Relaxed structures: Fm-3m Fe3Si(110) on P4/nmm CuMnAs(001)

2 cells of Fe3Si(110) on 3 of CuMnAs(001), with [1-10] along [100]; the film is strained by +1.0% and −4.8% in the plane and +2.1% along its normal. The learned potential PET-MAD placed the film on the substrate, for up to three pairs of terminations. DFT then relaxed up to 6 Å on each side of the interface, with the rest of the substrate held and the rest of the film rigid, and the same atoms of each slab alone.

The interface (12 As, 12 Cu, 36 Fe, 12 Mn and 12 Si atoms), relaxed in r2SCAN+rVV10:
84
Lattice="3.7767 0 0 0 11.3303 0 0 0 38.4" pbc="T T F"
As 0 0 7.595
As 0 3.777 7.595
As 0 7.553 7.595
Mn 1.888 1.888 8.07
Mn 1.888 5.665 8.07
Mn 1.888 9.442 8.07
Mn 0 0 10.079
Mn 0 3.777 10.079
Mn 0 7.553 10.079
As 1.888 1.888 10.554
As 1.888 5.665 10.554
As 1.888 9.442 10.554
Cu 1.888 0 12.209
Cu 0 1.888 12.209
Cu 1.888 3.777 12.209
Cu 0 5.665 12.209
Cu 1.888 7.553 12.209
Cu 0 9.442 12.209
As 0.008 3.796 13.849
As 0.008 11.311 13.849
As 3.775 7.554 13.921
Mn 1.896 1.888 14.241
Mn 1.894 5.68 14.405
Mn 1.894 9.427 14.405
Mn 0.063 0.012 16.314
Mn 0.062 3.765 16.314
Mn 3.706 7.554 16.455
As 1.958 1.889 16.675
As 1.907 5.658 16.923
As 1.908 9.45 16.923
Cu 0.072 1.889 18.328
Cu 1.964 0.247 18.505
Cu 1.963 3.531 18.505
Cu 0.057 5.202 18.493
Cu 0.057 9.906 18.493
Cu 1.442 7.553 18.617
Fe 0.099 0.45 20.391
Fe 0.098 3.327 20.391
Si 1.988 1.889 20.57
Fe 1.997 4.845 20.587
Fe 0.11 6.285 20.607
Fe 0.11 8.823 20.607
Fe 1.997 10.263 20.587
Si 2.006 7.554 20.905
Fe 2.007 0.447 22.533
Fe 0.118 1.889 22.48
Fe 2.007 3.33 22.533
Si 0.121 4.73 22.519
Si 0.121 10.378 22.519
Fe 2.013 6.092 22.686
Fe 0.13 7.554 22.698
Fe 2.013 9.016 22.686
Fe 0.153 0.505 24.536
Fe 0.153 3.273 24.536
Si 2.041 1.889 24.562
Fe 2.039 4.682 24.605
Fe 0.148 6.119 24.622
Si 2.037 7.554 24.614
Fe 0.148 8.989 24.622
Fe 2.039 10.426 24.605
Fe 2.062 0.473 26.591
Fe 0.174 1.889 26.591
Fe 2.062 3.305 26.591
Si 0.174 4.721 26.591
Fe 2.062 6.138 26.591
Fe 0.174 7.554 26.591
Fe 2.062 8.97 26.591
Si 0.174 10.387 26.591
Fe 0.174 0.473 28.615
Si 2.062 1.889 28.615
Fe 0.174 3.305 28.615
Fe 2.062 4.721 28.615
Fe 0.174 6.138 28.615
Si 2.062 7.554 28.615
Fe 0.174 8.97 28.615
Fe 2.062 10.387 28.615
Fe 2.062 0.473 30.639
Fe 0.174 1.889 30.639
Fe 2.062 3.305 30.639
Si 0.174 4.721 30.639
Fe 2.062 6.138 30.639
Fe 0.174 7.554 30.639
Fe 2.062 8.97 30.639
Si 0.174 10.387 30.639

The strained slab of Fm-3m Fe3Si(110) alone (36 Fe and 12 Si atoms), relaxed in r2SCAN+rVV10:
48
Lattice="3.7767 0 0 0 11.3303 0 0 0 24" pbc="T T F"
Fe 0.807 0.502 6.894
Fe 0.807 3.281 6.894
Fe 0.807 6.167 6.894
Fe 0.807 8.946 6.894
Si 2.695 1.891 7.038
Si 2.695 7.557 7.038
Fe 2.696 4.724 7.076
Fe 2.696 10.389 7.076
Fe 2.696 0.464 8.998
Fe 0.807 1.891 8.988
Fe 2.696 3.319 8.998
Si 0.807 4.724 8.981
Fe 2.696 6.129 8.998
Fe 0.807 7.557 8.988
Fe 2.696 8.985 8.998
Si 0.807 10.389 8.981
Fe 0.807 0.487 11.008
Si 2.696 1.892 10.976
Fe 0.807 3.296 11.008
Fe 2.696 4.724 11.001
Fe 0.807 6.152 11.008
Si 2.696 7.557 10.976
Fe 0.807 8.961 11.008
Fe 2.696 10.389 11.001
Fe 2.696 0.475 13.012
Fe 0.807 1.891 13.012
Fe 2.696 3.308 13.012
Si 0.807 4.724 13.012
Fe 2.696 6.14 13.012
Fe 0.807 7.557 13.012
Fe 2.696 8.973 13.012
Si 0.807 10.389 13.012
Fe 0.807 0.475 15.036
Si 2.696 1.891 15.036
Fe 0.807 3.308 15.036
Fe 2.696 4.724 15.036
Fe 0.807 6.14 15.036
Si 2.696 7.557 15.036
Fe 0.807 8.973 15.036
Fe 2.696 10.389 15.036
Fe 2.696 0.475 17.06
Fe 0.807 1.891 17.06
Fe 2.696 3.308 17.06
Si 0.807 4.724 17.06
Fe 2.696 6.14 17.06
Fe 0.807 7.557 17.06
Fe 2.696 8.973 17.06
Si 0.807 10.389 17.06
